Relaxed point defects in TiSi11N16 (Pm)

Each is one defect in a periodic cell, named by the atoms that it adds and removes. Nearby atoms may have rearranged, and its site needn't be the most stable one. Unless it was free, the lattice is the bulk crystal's, which may come from another functional.

N in place of one Ti atom (N49Si33Ti2, charge -2, atomic moments summing to 0.7 μB), loosely relaxed in r2SCAN:
84
Lattice="-3.8467 5.8737 6.5985 3.8535 -5.8737 6.6025 7.7003 5.8737 0.004" pbc="T T T"
Si 2.456 1.462 1.183
Si 5.498 4.42 1.522
N 6.345 5.87 1.923
N 6.31 2.938 1.974
N 1.012 -1.506 2.104
N 1.019 1.481 2.124
N 3.861 1.484 2.203
N 3.914 4.391 2.26
Si 0.228 -0.01 2.712
Si 0.212 2.922 2.666
Si 7.913 2.937 2.668
Si 3.631 -1.471 3.909
Si 3.643 1.545 3.925
Si 3.708 7.367 3.933
Si 3.656 4.454 3.994
N 0.181 -0.038 4.334
N 0.142 5.882 4.343
N 2.76 -2.928 4.355
N 7.695 2.945 4.4
N 0.006 2.967 4.383
N 2.776 2.98 4.386
N 2.836 5.909 4.385
N 2.979 0.035 4.487
N 5.236 7.424 4.487
N 5.208 -1.563 4.594
N 5.225 1.731 4.576
Ti 6.056 0.068 5.013
Si -1.616 2.818 5.026
N 5.134 4.493 4.984
Si 6.135 3.076 5.148
Si 1.417 0.007 5.377
Si 9.166 0.009 5.446
Si 1.381 2.941 5.424
Si 9.093 2.96 5.441
Si 1.469 5.885 5.425
N 5.002 5.493 6.015
N 1.485 -1.457 6.389
N 9.136 -1.471 6.389
N 1.47 1.476 6.377
N 9.154 1.479 6.387
N 1.459 4.418 6.386
N 1.454 7.344 6.395
N 6.332 -2.942 6.821
N -1.387 2.899 6.778
N 6.198 5.737 6.803
N 6.314 -0.021 6.892
N 6.348 2.909 6.854
N -1.384 5.859 6.889
Si -1.401 4.355 7.748
Si 6.272 7.289 7.677
Si 6.355 -1.493 7.81
Si 6.332 1.455 7.792
Si 6.333 4.341 7.817
Si 1.634 -1.478 8.111
Si 1.604 1.459 8.097
Si 1.605 4.397 8.119
Si 1.612 7.35 8.13
Si 9.328 1.462 8.153
N 2.481 -2.932 8.543
N 2.455 -0.001 8.611
N 2.443 2.928 8.573
N 2.438 5.868 8.63
N 4.887 -1.487 8.74
N -0.028 1.411 8.733
N 4.861 1.471 8.728
N 4.861 7.332 8.721
N 7.714 1.468 8.791
N 0.005 4.372 8.787
N 4.871 4.362 8.775
N 7.731 4.401 8.811
Si 4.101 -0.013 9.24
Si 4.091 5.856 9.237
Si 4.044 2.914 9.274
Si -0.241 1.491 10.466
Si 7.493 4.362 10.532
N 3.834 2.917 11.002
N 6.6 2.94 10.967
N 3.989 5.873 10.953
N 6.738 5.871 11.031
N 1.354 -1.59 11.22
N 1.324 1.59 11.171
Ti 2.228 -0.013 11.62
Si 2.24 2.94 11.686
Si 5.244 2.934 12.028

N in place of one Ti atom (N49Si33Ti2, charge +2, atomic moments summing to 0.7 μB), loosely relaxed in r2SCAN:
84
Lattice="-3.8467 5.8737 6.5985 3.8535 -5.8737 6.6025 7.7003 5.8737 0.004" pbc="T T T"
Si 2.46 1.471 1.152
Si 5.479 4.409 1.514
N 6.3 2.94 1.971
N 6.312 5.873 1.977
N 1.017 -1.486 2.124
N 1.023 1.477 2.132
N 3.844 1.487 2.197
N 3.888 4.404 2.239
Si 0.238 -0.003 2.618
Si 0.202 2.916 2.647
Si 7.893 2.956 2.651
Si 3.655 -1.486 3.918
Si 3.655 1.551 3.909
Si 3.573 4.452 3.922
Si 3.576 7.286 3.928
N 0.2 -0.014 4.344
N 2.776 -2.94 4.37
N -0.002 2.776 4.394
N 2.8 2.991 4.425
N 7.698 3.09 4.396
N 0.079 5.828 4.356
N 2.783 5.869 4.437
N 2.992 0.037 4.487
N -2.498 4.071 4.531
N 5.231 -1.557 4.59
N 5.228 1.781 4.567
N 5.183 4.666 4.892
N 5.186 7.063 4.88
Ti 6.055 0.081 5.021
Si -1.569 2.78 5.125
Si 6.141 3.083 5.146
Si 1.532 0.006 5.443
Si 9.178 -0.009 5.443
Si 9.116 2.955 5.442
Si 1.398 2.926 5.459
Si 1.377 5.863 5.467
N 5.505 5.868 5.471
N 1.472 -1.46 6.389
N 9.146 -1.479 6.389
N 1.457 1.461 6.396
N 9.143 1.473 6.38
N 1.411 4.396 6.401
N 1.422 7.329 6.402
N 6.109 5.872 6.69
N 6.317 -2.936 6.81
N -1.391 2.928 6.817
N 6.325 2.932 6.841
N 6.318 0.002 6.9
N -1.411 5.862 6.851
Si 6.327 -1.491 7.784
Si 6.332 1.463 7.808
Si -1.383 4.406 7.77
Si 6.287 4.354 7.777
Si 6.285 7.393 7.775
Si 1.618 -1.474 8.121
Si 1.613 1.456 8.128
Si 9.338 1.464 8.112
Si 1.603 4.395 8.137
Si 1.599 7.348 8.134
N 2.452 -2.942 8.573
N 2.441 -0.012 8.629
N 2.447 2.926 8.568
N 2.437 5.874 8.618
N 4.858 4.404 8.731
N 4.857 7.346 8.738
N 4.885 -1.494 8.772
N -0.024 1.411 8.758
N 4.879 1.474 8.762
N 7.748 1.479 8.847
N 0.003 4.384 8.799
N 7.681 4.432 8.765
Si 4.087 -0.013 9.247
Si 4.042 2.925 9.265
Si 4.064 5.874 9.253
Si -0.221 1.475 10.5
Si 7.479 4.316 10.5
N 3.859 2.934 10.988
N 6.643 2.872 11.012
N 3.992 5.913 10.961
N 6.785 5.829 11.059
N 1.358 1.567 11.161
Ti 2.156 -0.089 11.587
Si 2.26 2.934 11.674
Si 5.231 2.917 12.049

N in place of one Si atom (N49Si32Ti3, charge +1), loosely relaxed in r2SCAN:
84
Lattice="-3.8467 5.8737 6.5985 3.8535 -5.8737 6.6025 7.7003 5.8737 0.004" pbc="T T T"
Si 2.41 1.514 1.244
Si 5.469 4.422 1.514
N 6.301 2.953 1.989
N 6.306 5.877 2.03
N 3.851 4.445 2.148
N 1.013 -1.488 2.165
N 0.996 1.49 2.181
N 3.856 1.653 2.392
Si 0.245 -0.005 2.665
Si 0.186 2.947 2.687
Si 7.9 2.936 2.699
N 3.803 1.883 3.746
Si 3.654 4.464 3.848
Si 3.614 -1.541 3.945
Si 3.625 7.384 3.908
N 2.888 2.888 4.244
N 2.718 -2.982 4.384
N 0.221 -0.005 4.372
N 4.997 1.729 4.383
N 0.031 2.934 4.424
N 7.629 2.911 4.426
N 0.152 5.854 4.376
N 2.88 5.891 4.434
N 5.211 -1.664 4.587
N 3.039 -0.115 4.641
N 5.19 4.383 4.571
N 5.209 7.469 4.583
Ti 5.861 0.024 4.938
Ti 6.151 5.923 5.041
Si -1.591 2.951 5.102
Si 6.031 3.019 5.077
Si 9.094 -0.012 5.447
Si 1.462 2.858 5.427
Si 1.562 -0.038 5.464
Si 9.055 2.916 5.467
Si 1.476 5.848 5.456
N 1.413 -1.501 6.428
N 9.137 -1.477 6.397
N 1.504 1.444 6.409
N 9.113 1.446 6.411
N 1.551 4.352 6.371
N 1.424 7.312 6.455
N 6.196 0.02 6.823
N -1.392 2.945 6.836
N 6.221 2.939 6.799
N 6.322 -2.947 6.852
N 6.281 5.878 6.922
N -1.332 5.912 6.981
Si 6.282 -1.447 7.744
Si 6.279 1.476 7.762
Si -1.385 4.398 7.81
Si 6.283 4.394 7.798
Si 6.302 7.356 7.806
Si 9.302 1.469 8.143
Si 1.626 4.372 8.134
Si 1.591 -1.487 8.159
Si 1.616 1.455 8.152
Si 1.67 7.349 8.168
N 2.445 -2.946 8.602
N 2.438 -0.02 8.644
N 2.452 2.919 8.607
N 2.422 5.863 8.658
N 4.872 -1.483 8.761
N 0.007 1.481 8.818
N 4.862 1.473 8.768
N 7.684 1.477 8.79
N 0.019 4.422 8.819
N 4.851 4.387 8.788
N 7.682 4.369 8.826
N 4.851 7.347 8.782
Si 4.084 -0.006 9.262
Si 4.048 2.92 9.3
Si 4.076 5.862 9.29
Si -0.252 1.462 10.533
Si 7.453 4.373 10.546
N 3.849 2.887 11.031
N 6.611 2.921 11.024
N 3.877 5.869 10.994
N 6.676 5.853 11.038
N 1.332 -1.564 11.239
N 1.315 1.539 11.25
Ti 2.253 -0.003 11.686
Si 2.263 2.887 11.711
Si 5.234 2.917 12.071

N in place of one Si atom (N49Si32Ti3, charge +3), loosely relaxed in r2SCAN:
84
Lattice="-3.8467 5.8737 6.5985 3.8535 -5.8737 6.6025 7.7003 5.8737 0.004" pbc="T T T"
Si 2.53 1.55 1.081
Si 5.442 4.389 1.53
N 0.841 1.782 1.881
N 6.293 2.945 1.972
N 6.261 5.894 2.044
N 3.837 1.498 2.182
N 3.834 4.383 2.208
N 0.978 -1.313 2.265
Si 0.175 0.211 2.581
Si 7.87 3.015 2.7
Si 3.624 -1.508 3.907
Si 3.623 1.498 3.893
Si 3.583 4.365 3.921
Si 3.567 7.321 3.92
N 2.712 2.917 4.345
N 0.139 5.638 4.335
N 2.758 -2.945 4.397
N 2.888 -0.005 4.408
N 0.208 0.742 4.351
N 7.651 3.108 4.439
N 2.811 5.838 4.386
N -2.425 4.162 4.543
N 5.194 -1.582 4.581
N 5.185 1.586 4.587
N -0.021 2.225 4.647
N 5.141 4.314 4.64
N 5.102 7.325 4.679
Ti 6.083 -0.001 5.025
Si 6.048 2.948 5.122
Ti 6.095 5.844 5.087
Si -1.654 2.777 5.176
Si 9.199 -0.015 5.444
Si 9.08 2.965 5.435
Si 1.447 5.813 5.442
Si 1.588 0.089 5.507
Si 1.442 2.853 5.51
N 9.146 -1.474 6.405
N 1.451 -1.42 6.376
N 9.161 1.487 6.391
N 1.419 4.35 6.397
N 1.418 7.297 6.381
N 1.645 1.457 6.509
N 6.376 -2.918 6.728
N 6.285 2.924 6.843
N 6.242 -0.025 6.932
N -1.492 2.98 6.889
N -1.499 5.914 6.912
N 6.32 5.892 6.944
Si 6.375 -1.525 7.712
Si 6.294 1.465 7.795
Si 6.315 4.385 7.806
Si -1.434 4.451 7.826
Si 6.294 7.384 7.844
Si 1.603 -1.397 8.116
Si 9.285 1.442 8.106
Si 1.602 4.395 8.15
Si 1.621 7.333 8.118
Si 1.626 1.501 8.221
N 2.654 -2.908 8.469
N 4.018 -2.9 8.538
N 4.706 -1.719 8.555
N 2.461 2.958 8.635
N 2.452 5.871 8.614
N 2.423 -0.002 8.678
N 4.862 1.411 8.78
N 0.008 1.488 8.827
N 7.725 1.507 8.81
N 7.747 4.341 8.809
N -0.011 4.409 8.798
N 4.887 4.397 8.778
N 4.856 7.411 8.812
Si 4.035 -0.063 9.248
Si 4.073 2.924 9.277
Si 4.092 5.892 9.257
Si -0.219 1.479 10.536
Si 7.515 4.322 10.534
N 3.87 2.898 10.992
N 6.621 2.911 11
N 4.015 5.91 10.976
N 6.806 5.83 11.081
N 1.368 1.549 11.179
Ti 2.209 -0.067 11.609
Si 2.266 2.926 11.603
Si 5.242 2.914 12.049

N in place of one Si atom (N49Si32Ti3, charge -1), loosely relaxed in r2SCAN:
84
Lattice="-3.8467 5.8737 6.5985 3.8535 -5.8737 6.6025 7.7003 5.8737 0.004" pbc="T T T"
Si 2.478 1.521 1.27
Si 5.47 4.428 1.519
N 6.321 2.97 1.97
N 6.324 5.885 2.026
N 1.025 -1.485 2.157
N 1.01 1.498 2.161
N 3.858 4.499 2.151
N 3.864 1.71 2.326
Si 0.273 0.005 2.659
Si 0.199 2.943 2.681
Si 7.902 2.942 2.693
N 3.723 1.916 3.784
Si 3.666 4.488 3.861
Si 3.635 7.395 3.913
Si 3.626 -1.603 3.968
N 2.877 3.009 4.271
N 2.72 -3.043 4.397
N 0.263 0.001 4.366
N 7.673 0.018 4.398
N 4.975 1.741 4.428
N 0.028 2.935 4.419
N 7.651 2.934 4.416
N 0.167 5.851 4.369
N 2.897 5.925 4.45
N 5.255 -1.707 4.495
N 5.227 4.404 4.553
N 5.224 7.465 4.571
N 3.1 -0.284 4.772
Ti 5.711 0.044 4.957
Si 6.03 2.994 5.042
Ti 6.193 5.92 5.035
Si -1.584 2.944 5.098
Si 9.04 -0.013 5.432
Si 1.492 2.878 5.403
Si 1.625 -0.069 5.464
Si 9.05 2.911 5.471
Si 1.488 5.861 5.464
N 9.119 -1.476 6.396
N 1.522 1.444 6.389
N 9.096 1.435 6.416
N 1.529 4.367 6.377
N 1.346 -1.526 6.452
N 1.419 7.323 6.452
N 6.308 -2.94 6.835
N 6.177 0.024 6.834
N -1.398 2.935 6.833
N 6.219 2.944 6.793
N 6.279 5.876 6.923
N -1.327 5.906 6.979
Si 6.295 -1.445 7.739
Si 6.276 1.48 7.753
Si -1.369 4.393 7.813
Si 6.279 4.392 7.796
Si 6.299 7.348 7.809
Si 1.619 1.456 8.128
Si 9.304 1.468 8.142
Si 1.607 4.382 8.142
Si 1.577 -1.494 8.157
Si 1.603 7.383 8.195
N 2.448 -2.945 8.601
N 2.44 -0.023 8.632
N 2.457 2.919 8.588
N 2.406 5.881 8.63
N 4.872 -1.482 8.751
N 0.012 1.451 8.815
N 4.861 1.48 8.768
N 7.684 1.497 8.791
N 0.011 4.353 8.822
N 4.841 4.397 8.793
N 7.673 4.37 8.843
N 4.851 7.347 8.78
Si 4.088 -0.007 9.254
Si 4.042 2.926 9.297
Si 4.038 5.875 9.304
Si -0.248 1.428 10.536
Si 7.449 4.373 10.558
N 3.86 2.872 11.026
N 6.619 2.925 11.037
N 6.658 5.837 11.049
N 1.333 -1.569 11.242
N 1.327 1.51 11.248
Ti 2.273 -0.016 11.698
Si 2.269 2.883 11.701
Si 5.232 2.914 12.076

N in place of one Si atom (N49Si32Ti3, charge -3), loosely relaxed in r2SCAN:
84
Lattice="-3.8467 5.8737 6.5985 3.8535 -5.8737 6.6025 7.7003 5.8737 0.004" pbc="T T T"
Si 2.38 1.51 1.231
Si 5.407 4.412 1.579
N 6.292 2.926 1.96
N 3.832 1.467 2.231
N 1.067 1.669 2.164
N 3.773 4.353 2.213
N 6.081 5.87 2.181
N 1.1 -1.644 2.267
Si 0.189 2.93 2.652
Si 7.877 2.852 2.693
N 1.594 -0.883 3.365
Si 3.393 -1.418 3.889
Si 3.652 4.42 3.938
Si 3.622 7.372 3.933
Si 3.663 1.567 3.959
N 0.652 -0.23 4.193
Ti 6.439 5.911 4.173
N -0.036 2.912 4.42
N 7.719 2.929 4.426
N 0.132 5.887 4.354
N 2.78 -2.991 4.477
N 5.123 -1.607 4.509
N 5.275 1.688 4.506
N 2.803 2.995 4.486
N 5.283 4.384 4.482
N 2.876 5.889 4.468
N 5.221 7.421 4.519
N 3.212 0.124 4.819
Ti 5.927 0 5.018
Si -1.65 2.902 5.072
Si 6.123 3.03 5.068
Si 1.445 5.882 5.448
Si 9.101 0.001 5.465
Si 9.098 2.934 5.484
Si 1.364 2.952 5.453
Si 1.649 0.022 5.583
N 9.123 -1.462 6.426
N 1.41 1.503 6.44
N 9.112 1.454 6.441
N 1.405 4.422 6.41
N 1.412 7.34 6.408
N 1.509 -1.48 6.46
N 6.321 -2.907 6.772
N -1.476 2.927 6.797
N 6.267 2.975 6.798
N 6.356 5.888 6.752
N 6.234 0.021 6.894
N -1.448 5.883 6.911
Si 6.295 4.486 7.691
Si 6.271 7.284 7.699
Si 6.244 -1.482 7.776
Si 6.262 1.516 7.762
Si -1.429 4.381 7.76
Si 1.576 -1.478 8.19
Si 1.547 1.497 8.178
Si 9.261 1.462 8.193
Si 1.556 4.41 8.159
Si 1.573 7.342 8.152
N 2.396 -2.932 8.631
N 2.394 0.027 8.647
N 2.421 2.953 8.585
N 2.414 5.866 8.614
N 4.795 -1.419 8.734
N 4.812 1.511 8.727
N 4.85 4.398 8.727
N 4.83 7.281 8.729
N -0.057 1.497 8.808
N 7.621 1.536 8.812
N -0.037 4.397 8.787
N 7.655 4.414 8.809
Si 4.049 0.034 9.243
Si 4.029 2.961 9.261
Si 4.051 5.843 9.261
Si -0.254 1.49 10.526
Si 7.429 4.377 10.519
N 3.822 2.943 10.989
N 6.591 2.932 11.029
N 3.924 5.85 10.976
N 6.693 5.866 11.06
N 1.306 -1.587 11.195
N 1.34 1.555 11.169
Ti 2.214 -0.01 11.652
Si 2.201 2.956 11.656
Si 5.195 2.942 12.065

N in place of one Si atom (N49Si32Ti3, charge -5), loosely relaxed in r2SCAN:
84
Lattice="-3.8467 5.8737 6.5985 3.8535 -5.8737 6.6025 7.7003 5.8737 0.004" pbc="T T T"
Si 2.486 1.502 1.179
Si 5.359 4.406 1.534
N 6.316 2.955 1.939
N 5.886 5.864 2
N 3.935 1.446 2.163
N 1.288 1.776 2.205
N 3.725 4.263 2.185
N 1.288 -1.722 2.258
Si 0.201 2.865 2.674
Si 7.939 2.995 2.667
N -0.021 0.052 3.429
Si 3.611 -1.506 3.85
Si 3.634 1.511 3.861
Si 3.61 4.354 3.898
Si 3.598 7.391 3.9
N 0.159 5.87 4.35
N 2.785 -2.937 4.43
N -0.025 2.92 4.423
N 2.767 2.92 4.425
N 7.682 2.96 4.42
N 2.863 5.87 4.386
N 5.196 -1.616 4.53
N 3.047 0.005 4.513
N 5.14 4.256 4.545
Ti 6.228 5.894 4.509
N 5.212 1.597 4.56
N 5.092 7.514 4.613
N 0.375 -0.051 4.704
Ti 6.035 -0.007 5.017
Si -1.641 2.904 5.08
Si 6.071 2.983 5.058
Si 1.384 2.899 5.446
Si 9.081 2.979 5.447
Si 1.482 5.861 5.417
Si 9.127 0.007 5.464
Si 1.712 0 5.603
N 9.096 -1.488 6.372
N 9.101 1.499 6.379
N 1.488 4.4 6.378
N 1.479 7.329 6.369
N 1.623 -1.492 6.493
N 1.616 1.498 6.492
N 6.36 -2.923 6.726
N -1.314 2.913 6.77
N 6.266 2.952 6.794
N 6.256 5.879 6.836
N 6.241 -0.004 6.905
N -1.372 5.868 6.894
Si 6.299 4.458 7.707
Si 6.27 7.315 7.716
Si 6.213 -1.528 7.769
Si 6.253 1.498 7.754
Si -1.377 4.356 7.789
Si 9.217 1.449 8.144
Si 1.644 4.418 8.113
Si 1.672 7.356 8.112
Si 1.617 -1.503 8.215
Si 1.588 1.493 8.209
N 2.41 -2.981 8.644
N 2.451 2.962 8.615
N 2.495 5.87 8.568
N 4.752 -1.442 8.694
N 2.395 0.013 8.711
N 4.801 1.488 8.708
N -0.03 1.499 8.806
N 7.589 1.592 8.792
N 0.074 4.411 8.761
N 4.878 4.376 8.754
N 7.685 4.417 8.804
N 4.855 7.321 8.755
Si 4.06 0.009 9.248
Si 4.111 5.867 9.237
Si 4.055 2.946 9.264
Si -0.252 1.496 10.516
Si 7.446 4.379 10.516
N 3.981 5.851 10.946
N 3.835 2.894 10.974
N 6.553 2.956 10.966
N 6.715 5.877 11.058
N 1.305 -1.578 11.218
N 1.329 1.563 11.169
Ti 2.236 -0.014 11.644
Si 2.236 2.921 11.64
Si 5.207 2.934 12.033

N in place of one Si atom (N49Si32Ti3, charge -7), loosely relaxed in r2SCAN:
84
Lattice="-3.8467 5.8737 6.5985 3.8535 -5.8737 6.6025 7.7003 5.8737 0.004" pbc="T T T"
Si 2.583 1.473 1.172
Si 5.491 4.381 1.482
N 6.372 2.926 1.886
N 3.964 1.459 2.044
N 6.335 5.86 1.98
N 1.027 -1.485 2.099
N 1.109 1.462 2.129
N 3.88 4.43 2.08
Si 0.29 0.025 2.616
Si 7.927 2.924 2.656
Si 0.85 2.962 3.04
Si 3.61 4.267 3.798
Si 3.621 -1.561 3.913
Si 3.663 7.328 3.863
N 2.348 3.157 3.956
N 0.172 -0.026 4.317
N 0.218 5.843 4.29
N 2.75 -3.035 4.361
N 7.721 2.963 4.362
N 5.209 4.114 4.432
N 2.97 5.835 4.403
N 2.923 -0.186 4.524
N 0.045 2.885 4.535
N 5.17 -1.552 4.554
N 5.216 7.395 4.569
Ti 6.071 5.72 4.927
Si 6.037 2.653 5.011
Si -1.548 2.868 5.041
Ti 4.917 0.49 5.214
Si 1.523 -0.049 5.41
Si 9.109 -0.023 5.377
Si 9.07 2.897 5.427
Si 1.536 5.834 5.394
Si 1.769 2.935 5.57
N 4.117 1.924 5.902
N 3.468 2.995 6.23
N 1.569 7.327 6.287
N 1.416 -1.521 6.398
N 1.393 1.373 6.414
N 9.17 1.422 6.378
N 1.382 4.464 6.429
N 6.321 -2.934 6.751
N 6.219 0.036 6.803
N -1.44 2.901 6.797
N 6.443 2.949 6.786
N 6.27 5.835 6.85
N -1.418 5.855 6.835
Si 6.33 -1.421 7.634
Si 6.306 1.465 7.689
Si -1.379 4.378 7.73
Si 6.328 4.362 7.742
Si 6.301 7.31 7.738
Si 1.645 -1.562 8.126
Si 1.597 1.428 8.12
Si 9.349 1.501 8.12
Si 1.597 4.421 8.147
Si 1.634 7.324 8.068
N 2.506 5.862 8.534
N 2.443 -2.966 8.583
N 4.898 -1.455 8.644
N 2.448 -0.032 8.637
N 4.878 1.496 8.735
N 2.376 2.913 8.653
N 4.891 4.369 8.729
N 4.872 7.335 8.708
N -0.011 1.426 8.788
N 7.71 1.443 8.76
N -0.018 4.332 8.773
N 7.717 4.413 8.795
Si 4.126 -0.019 9.177
Si 4.037 2.936 9.215
Si 4.083 5.852 9.297
Si -0.205 1.444 10.514
Si 7.513 4.356 10.496
N 6.651 2.913 10.938
N 4.027 5.852 10.923
N 3.858 2.91 10.956
N 6.807 5.828 11.078
N 1.375 -1.632 11.182
N 1.376 1.577 11.168
Ti 2.285 -0.023 11.558
Si 2.237 3.03 11.625
Si 5.26 2.916 11.98
N 5.353 4.373 12.946

N in place of one Si atom (N49Si32Ti3, charge +2, atomic moments summing to 0.7 μB), loosely relaxed in r2SCAN:
84
Lattice="-3.8467 5.8737 6.5985 3.8535 -5.8737 6.6025 7.7003 5.8737 0.004" pbc="T T T"
Si 2.483 1.55 1.085
Si 5.434 4.403 1.533
N 0.86 1.743 1.874
N 6.287 2.953 1.975
N 6.262 5.902 2.049
N 3.824 1.497 2.172
N 3.82 4.39 2.197
N 0.979 -1.309 2.264
Si 0.187 0.235 2.586
Si 7.867 3.022 2.697
Si 3.623 -1.507 3.907
Si 3.618 1.499 3.884
Si 3.578 4.364 3.909
Si 3.564 7.325 3.913
N 0.138 5.655 4.345
N 2.757 -2.945 4.393
N 2.884 -0.005 4.407
N 0.198 0.719 4.375
N 2.717 2.916 4.355
N 7.65 3.1 4.437
N 2.81 5.839 4.385
N 5.194 -1.581 4.581
N 5.182 1.588 4.58
N -2.434 4.163 4.563
N 5.14 4.316 4.631
N -0.025 2.211 4.675
N 5.089 7.329 4.693
Ti 6.085 0.003 5.019
Si 6.044 2.951 5.116
Ti 6.09 5.851 5.088
Si -1.653 2.776 5.175
Si 9.195 -0.012 5.441
Si 9.081 2.961 5.437
Si 1.446 5.815 5.444
Si 1.579 0.08 5.509
Si 1.444 2.844 5.514
N 9.156 -1.47 6.403
N 1.444 -1.422 6.373
N 9.157 1.481 6.385
N 1.424 4.348 6.399
N 1.433 7.299 6.382
N 1.659 1.447 6.512
N 6.384 -2.915 6.728
N 6.282 2.931 6.839
N 6.276 -0.009 6.909
N -1.493 2.978 6.893
N -1.474 5.903 6.901
N 6.316 5.895 6.948
Si 6.332 -1.516 7.71
Si 6.305 1.466 7.79
Si 6.321 4.388 7.808
Si -1.434 4.452 7.824
Si 6.296 7.385 7.847
Si 1.624 -1.429 8.121
Si 9.307 1.474 8.109
Si 1.608 7.34 8.12
Si 1.636 1.482 8.226
Si 1.604 4.389 8.151
N 2.614 -2.911 8.487
N 4.025 -2.896 8.539
N 4.725 -1.668 8.537
N 2.463 2.951 8.637
N 2.447 5.872 8.613
N 2.427 -0.015 8.69
N 4.868 1.403 8.777
N 0.012 1.487 8.827
N 7.73 1.513 8.807
N 7.75 4.345 8.807
N -0.009 4.405 8.799
N 4.885 4.392 8.772
N 4.852 7.413 8.809
Si 4.058 -0.1 9.245
Si 4.077 2.913 9.278
Si 4.091 5.889 9.251
Si -0.217 1.479 10.538
Si 7.517 4.323 10.531
N 3.871 2.898 10.993
N 6.613 2.914 10.992
N 4.015 5.903 10.966
N 6.802 5.831 11.075
N 1.366 1.555 11.182
Ti 2.214 -0.067 11.608
Si 2.266 2.928 11.614
Si 5.242 2.917 12.053

N in place of one Si atom (N49Si32Ti3, charge -2, atomic moments summing to 0.7 μB), loosely relaxed in r2SCAN:
84
Lattice="-3.8467 5.8737 6.5985 3.8535 -5.8737 6.6025 7.7003 5.8737 0.004" pbc="T T T"
Si 2.384 1.513 1.22
Si 5.403 4.418 1.585
N 6.282 2.93 1.963
N 3.833 1.463 2.223
N 1.082 1.647 2.177
N 3.77 4.351 2.213
N 6.072 5.867 2.234
N 1.079 -1.61 2.264
Si 0.196 2.915 2.65
Si 7.855 2.858 2.689
N 1.52 -0.882 3.36
Si 3.488 -1.43 3.904
Si 3.665 1.567 3.945
Si 3.62 4.417 3.931
Si 3.6 7.373 3.926
N 0.664 -0.266 4.191
Ti 6.361 5.89 4.256
N -0.035 2.875 4.42
N 7.71 2.952 4.428
N 0.12 5.877 4.355
N 2.767 -2.957 4.457
N 5.159 -1.606 4.508
N 5.272 1.687 4.503
N 2.796 2.985 4.48
N 5.251 4.38 4.506
N 2.86 5.889 4.462
N 5.21 7.412 4.521
N 3.217 0.106 4.79
Ti 5.954 0.01 5.017
Si -1.649 2.904 5.063
Si 6.112 3.019 5.079
Si 1.433 5.882 5.449
Si 9.114 0.005 5.468
Si 1.364 2.946 5.454
Si 9.097 2.931 5.496
Si 1.689 0.017 5.597
N 9.131 -1.455 6.432
N 1.423 1.493 6.435
N 9.125 1.456 6.448
N 1.397 4.418 6.407
N 1.412 7.342 6.406
N 1.508 -1.477 6.462
N 6.357 5.888 6.729
N 6.322 -2.909 6.771
N -1.482 2.931 6.792
N 6.267 2.972 6.799
N 6.236 0.02 6.891
N -1.45 5.877 6.906
Si -1.41 4.379 7.747
Si 6.296 4.484 7.688
Si 6.273 7.289 7.69
Si 6.241 -1.484 7.774
Si 6.261 1.512 7.765
Si 1.574 7.341 8.145
Si 1.58 -1.478 8.198
Si 1.553 1.496 8.178
Si 9.267 1.461 8.207
Si 1.566 4.412 8.153
N 2.401 -2.934 8.636
N 2.395 0.027 8.647
N 2.422 2.955 8.583
N 2.419 5.869 8.612
N 4.797 -1.429 8.739
N 4.815 1.509 8.731
N 4.854 4.408 8.723
N 4.834 7.301 8.727
N -0.059 1.504 8.797
N 7.623 1.536 8.811
N -0.036 4.408 8.792
N 7.654 4.421 8.802
Si 4.05 0.029 9.243
Si 4.034 2.965 9.258
Si 4.056 5.853 9.257
Si -0.258 1.503 10.517
Si 7.43 4.384 10.513
N 3.834 2.947 10.988
N 6.595 2.939 11.027
N 3.938 5.867 10.974
N 6.698 5.878 11.056
N 1.309 -1.592 11.184
N 1.332 1.567 11.165
Ti 2.203 -0.007 11.645
Si 2.22 2.948 11.655
Si 5.202 2.947 12.068

N in place of one Si atom (N49Si32Ti3, charge -4, atomic moments summing to 0.7 μB), loosely relaxed in r2SCAN:
84
Lattice="-3.8467 5.8737 6.5985 3.8535 -5.8737 6.6025 7.7003 5.8737 0.004" pbc="T T T"
Si 2.476 1.508 1.183
Si 5.372 4.404 1.549
N 6.31 2.943 1.951
N 5.911 5.859 2.072
N 1.239 -1.71 2.245
N 3.923 1.441 2.165
N 1.275 1.794 2.207
N 3.732 4.271 2.184
Si 0.207 2.907 2.665
Si 7.938 2.963 2.66
N 0.135 0.071 3.448
Si 3.605 -1.512 3.854
Si 3.625 1.508 3.86
Si 3.608 4.357 3.897
Si 3.599 7.386 3.9
N 2.784 -2.946 4.429
N -0.019 2.928 4.417
N 2.776 2.923 4.433
N 7.688 2.959 4.421
N 0.143 5.88 4.356
N 2.864 5.87 4.394
Ti 6.216 5.886 4.428
N 5.193 -1.605 4.539
N 3.022 -0.003 4.507
N 5.162 4.256 4.52
N 5.209 1.586 4.562
N 5.125 7.501 4.577
N 0.352 -0.017 4.732
Ti 6.039 -0.008 5.017
Si -1.633 2.909 5.075
Si 6.075 2.972 5.059
Si 1.386 2.913 5.446
Si 1.475 5.866 5.421
Si 9.135 0 5.468
Si 9.087 2.954 5.455
Si 1.73 -0.004 5.634
N 9.113 -1.483 6.386
N 9.115 1.481 6.394
N 1.478 4.405 6.381
N 1.474 7.331 6.374
N 1.609 -1.504 6.485
N 1.605 1.5 6.484
N 6.354 -2.921 6.728
N -1.338 2.91 6.768
N 6.26 2.95 6.791
N 6.247 5.873 6.807
N 6.245 -0.001 6.894
N -1.392 5.868 6.896
Si 6.291 4.46 7.696
Si 6.265 7.302 7.701
Si 6.22 -1.524 7.768
Si 6.253 1.501 7.755
Si -1.402 4.353 7.791
Si 1.629 4.415 8.117
Si 1.663 7.349 8.116
Si 1.61 -1.505 8.214
Si 9.229 1.442 8.16
Si 1.583 1.496 8.206
N 2.414 -2.975 8.641
N 2.444 2.962 8.618
N 2.482 5.864 8.582
N 4.761 -1.42 8.697
N 2.394 0.013 8.693
N 4.805 1.493 8.713
N -0.036 1.493 8.795
N 7.594 1.583 8.791
N 0.052 4.403 8.765
N 4.877 4.377 8.752
N 7.677 4.415 8.795
N 4.857 7.306 8.754
Si 4.053 0.023 9.249
Si 4.104 5.859 9.239
Si 4.052 2.95 9.263
Si -0.254 1.49 10.504
Si 7.445 4.379 10.506
N 3.841 2.908 10.977
N 6.569 2.953 10.978
N 3.98 5.851 10.955
N 6.716 5.874 11.054
N 1.313 -1.575 11.202
N 1.333 1.563 11.16
Si 2.241 2.925 11.639
Ti 2.223 -0.011 11.653
Si 5.215 2.935 12.041
